Relaxed structures: Pm-3m HfRu(110) on Pnma Pd3B(001)

3 cells of HfRu(110) on 1 of Pd3B(001), with [1-11] along [100]; the film is strained by −1.8% and −3.5% in the plane and +2.1% along its normal. The learned potential PET-MAD placed the film on the substrate, for up to three pairs of terminations. DFT then relaxed up to 6 Å on each side of the interface, with the rest of the substrate held and the rest of the film rigid, and the same atoms of each slab alone.

The interface (10 B, 18 Hf, 30 Pd and 18 Ru atoms), relaxed in r2SCAN+rVV10:
76
Lattice="5.4737 0 0 0 7.6083 0 0 0 38.4" pbc="T T F"
Pd 2.971 1.903 7.112
Pd 4.433 4.304 7.114
Pd 4.435 7.111 7.117
B 0.408 5.708 7.188
Pd 1.747 4.311 7.745
Pd 1.749 7.102 7.743
Pd 0.22 1.903 7.909
B 3.281 5.708 8.315
B 2.069 1.9 8.932
Pd 5.231 5.704 9.424
Pd 3.689 0.547 9.533
Pd 3.69 3.254 9.532
Pd 0.966 0.536 10.24
Pd 0.965 3.266 10.241
Pd 2.51 5.704 10.306
B 4.867 1.902 10.766
B 0.604 5.707 11.405
Pd 2.945 1.902 11.846
Pd 4.489 4.346 11.931
Pd 4.489 7.066 11.931
Pd 1.767 4.338 12.643
Pd 1.756 7.068 12.636
Pd 0.198 1.902 12.738
B 3.349 5.718 13.143
B 2.115 1.856 13.802
Pd 5.276 5.675 14.231
Pd 3.668 0.508 14.416
Pd 3.729 3.207 14.4
Pd 0.92 0.506 15.041
Pd 1.028 3.213 15.061
Pd 2.561 5.669 15.102
B 4.802 1.847 15.647
B 0.605 5.868 16.161
Pd 4.577 4.423 16.768
Pd 3.088 2.003 17.017
Pd 4.564 7.2 16.976
Pd 1.757 4.428 17.404
Pd 1.856 7.154 17.363
Pd 0.346 2.035 17.477
B 3.38 5.694 17.85
Hf 3.664 3.473 19.391
Hf 5.465 6.018 19.403
Hf 1.784 1 19.591
Ru 4.507 0.928 19.654
Ru 0.875 3.509 19.777
Ru 2.715 6.006 19.764
Ru 2.697 2.218 21.938
Hf 5.404 2.224 21.899
Hf 1.778 4.749 21.916
Ru 4.512 4.759 21.935
Ru 0.864 7.295 21.932
Hf 3.625 7.291 21.903
Hf 1.775 0.949 24.233
Hf 3.601 3.488 24.238
Hf 5.424 6.021 24.235
Ru 4.512 0.95 24.26
Ru 0.865 3.484 24.257
Ru 2.687 6.023 24.259
Ru 2.687 2.218 26.561
Hf 5.424 2.218 26.561
Hf 1.775 4.754 26.561
Ru 4.512 4.754 26.561
Ru 0.863 7.291 26.561
Hf 3.599 7.291 26.561
Ru 4.513 0.948 28.883
Hf 1.778 0.951 28.934
Ru 0.864 3.484 28.883
Hf 3.603 3.487 28.934
Ru 2.688 6.02 28.883
Hf 5.427 6.023 28.934
Ru 2.692 2.216 31.044
Ru 4.516 4.752 31.044
Ru 0.867 7.288 31.044
Hf 5.427 2.22 31.304
Hf 1.778 4.756 31.304
Hf 3.602 7.293 31.304

The strained slab of Pm-3m HfRu(110) alone (18 Hf and 18 Ru atoms), relaxed in r2SCAN+rVV10:
36
Lattice="5.4737 0 0 0 7.6083 0 0 0 25.6" pbc="T T F"
Hf 1.773 0.936 6.938
Hf 3.597 3.472 6.938
Hf 5.421 6.008 6.938
Ru 4.51 0.935 7.164
Ru 0.861 3.471 7.164
Ru 2.686 6.007 7.164
Ru 2.685 2.204 9.348
Hf 5.421 2.204 9.299
Hf 1.772 4.74 9.298
Ru 4.509 4.74 9.348
Ru 0.86 7.276 9.348
Hf 3.597 7.276 9.299
Hf 1.772 0.936 11.64
Hf 3.597 3.472 11.64
Hf 5.421 6.008 11.64
Ru 4.509 0.936 11.664
Ru 0.86 3.472 11.664
Ru 2.684 6.008 11.664
Ru 2.684 2.205 13.962
Hf 5.421 2.205 13.962
Hf 1.772 4.741 13.962
Ru 4.508 4.741 13.962
Ru 0.859 7.277 13.962
Hf 3.596 7.277 13.962
Hf 1.775 0.937 16.335
Ru 4.51 0.934 16.284
Ru 0.861 3.47 16.284
Hf 3.6 3.473 16.335
Ru 2.685 6.006 16.284
Hf 5.424 6.01 16.335
Ru 2.688 2.202 18.445
Ru 4.513 4.739 18.445
Ru 0.864 7.275 18.445
Hf 5.424 2.207 18.705
Hf 1.775 4.743 18.705
Hf 3.599 7.279 18.705
